Relaxed crystal structures

Eu3Au2Zn2As4 (P-3m1), relaxed in r2SCAN:
{"group": "P-3m1", "cell": {"a": 4.382, "c": 15.2}, "sites": [["Eu", "1a", 0, 0, 0], ["Eu", "2c", 0, 0, 0.2749], ["Au", "2d", "1/3", "2/3", 0.138], ["Zn", "2d", "1/3", "2/3", 0.562], ["As", "2d", "1/3", "2/3", 0.3941], ["As", "2d", "1/3", "2/3", 0.8628]]}

LaAuZn (Pnma), relaxed in r2SCAN:
{"group": "Pnma", "cell": {"a": 7.4, "b": 4.643, "c": 7.961}, "sites": [["La", "4c", 0.0084, 0.25, 0.7158], ["Zn", "4c", 0.1938, 0.25, 0.0808], ["Au", "4c", 0.7831, 0.25, 0.0875]]}

LaAuZn (Pnma), relaxed in PBE:
{"group": "Pnma", "cell": {"a": 7.391, "b": 4.68, "c": 8.049}, "sites": [["La", "4c", 0.008, 0.25, 0.7171], ["Zn", "4c", 0.1964, 0.25, 0.0812], ["Au", "4c", 0.7811, 0.25, 0.0873]]}

La2Au2ZnSn (Pmc21), relaxed in r2SCAN:
{"group": "Pmc2_1", "cell": {"a": 4.703, "b": 8.145, "c": 7.735}, "sites": [["La", "2a", 0, 0.4627, 0.008], ["La", "2b", 0.5, 0.0249, 0.9985], ["Zn", "2a", 0, 0.8297, 0.2167], ["Sn", "2b", 0.5, 0.6602, 0.8056], ["Au", "2a", 0, 0.8503, 0.7646], ["Au", "2b", 0.5, 0.6828, 0.2089]]}

La2Au2ZnAl (Pmc21), no spin, relaxed in r2SCAN:
{"group": "Pmc2_1", "cell": {"a": 4.653, "b": 7.878, "c": 7.569}, "sites": [["La", "2a", 0, 0.4529, 0.008], ["La", "2b", 0.5, 0.041, 0.9917], ["Zn", "2a", 0, 0.8309, 0.1892], ["Al", "2b", 0.5, 0.6673, 0.8233], ["Au", "2a", 0, 0.8337, 0.7836], ["Au", "2b", 0.5, 0.6576, 0.1958]]}

Ca2Au2ZnAs (Pmc21), no spin, relaxed in r2SCAN:
{"group": "Pmc2_1", "cell": {"a": 4.377, "b": 8.088, "c": 7.172}, "sites": [["Ca", "2a", 0, 0.4569, -0.0089], ["Ca", "2b", 0.5, 0.0525, 1.008], ["Zn", "2a", 0, 0.8496, 0.1984], ["As", "2b", 0.5, 0.6463, 0.7819], ["Au", "2a", 0, 0.8444, 0.8102], ["Au", "2b", 0.5, 0.6858, 0.1884]]}

Sr2Au2ZnAs (Pmma), relaxed in r2SCAN:
{"group": "Pmma", "cell": {"a": 8.188, "b": 4.493, "c": 8.037}, "sites": [["Sr", "2a", 0, 0, 0], ["Sr", "2d", 0, 0.5, 0.5], ["Au", "2e", 0.25, 0, 0.3418], ["Au", "2f", 0.25, 0.5, 0.8238], ["Zn", "2e", 0.25, 0, 0.6611], ["As", "2f", 0.25, 0.5, 0.1613]]}

Ca2AuZnGe2 (Pmc21), relaxed in PBE:
{"group": "Pmc2_1", "cell": {"a": 4.33, "b": 7.616, "c": 8.196}, "sites": [["Ca", "2a", 0, 0.4942, -0.0008], ["Ca", "2b", 0.5, 0.0097, 1.003], ["Zn", "2a", 0, 0.8319, 0.2235], ["Au", "2b", 0.5, 0.6639, 0.7442], ["Ge", "2a", 0, 0.8426, 0.7761], ["Ge", "2b", 0.5, 0.6736, 0.2606]]}

Ca2AuZnGe2 (Pmc21), relaxed in r2SCAN:
{"group": "Pmc2_1", "cell": {"a": 4.441, "b": 7.664, "c": 7.299}, "sites": [["Ca", "2a", 0, 0.4536, 0.001], ["Ca", "2b", 0.5, 0.0425, 0.9999], ["Zn", "2a", 0, 0.8334, 0.1762], ["Au", "2b", 0.5, 0.6691, 0.8], ["Ge", "2a", 0, 0.8487, 0.8036], ["Ge", "2b", 0.5, 0.663, 0.2034]]}

La2PtAuZn2 (Pmc21), relaxed in PBE:
{"group": "Pmc2_1", "cell": {"a": 4.565, "b": 8.119, "c": 7.256}, "sites": [["La", "2a", 0, 0.4569, 0.008], ["La", "2b", 0.5, 0.0577, 0.9628], ["Zn", "2a", 0, 0.8208, 0.1611], ["Zn", "2b", 0.5, 0.6745, 0.8273], ["Au", "2a", 0, 0.849, 0.7681], ["Pt", "2b", 0.5, 0.6482, 0.2184]]}

Ce2Au2ZnGe (Pmc21), relaxed in r2SCAN:
{"group": "Pmc2_1", "cell": {"a": 4.555, "b": 7.906, "c": 7.494}, "sites": [["Ce", "2a", 0, 0.4745, 0.008], ["Ce", "2b", 0.5, 0.0211, 0.0056], ["Zn", "2a", 0, 0.8341, 0.2264], ["Ge", "2b", 0.5, 0.6615, 0.8043], ["Au", "2a", 0, 0.8366, 0.773], ["Au", "2b", 0.5, 0.6736, 0.2211]]}

La2Au2ZnGe (Pmmn), no spin, relaxed in r2SCAN:
{"group": "Pmmn", "origin": 2, "cell": {"a": 4.478, "b": 7.967, "c": 8.03}, "sites": [["La", "4e", 0.25, 0.5036, 0.2391], ["Au", "2a", 0.25, 0.25, 0.9074], ["Au", "2b", 0.25, 0.75, 0.578], ["Zn", "2a", 0.25, 0.25, 0.5795], ["Ge", "2b", 0.25, 0.75, 0.9103]]}

Ac2Au2ZnSn (Pmma), relaxed in r2SCAN:
{"group": "Pmma", "cell": {"a": 8.449, "b": 4.712, "c": 8.263}, "sites": [["Ac", "2a", 0, 0, 0], ["Ac", "2d", 0, 0.5, 0.5], ["Au", "2e", 0.25, 0, 0.3511], ["Au", "2f", 0.25, 0.5, 0.8172], ["Zn", "2e", 0.25, 0, 0.6668], ["Sn", "2f", 0.25, 0.5, 0.164]]}
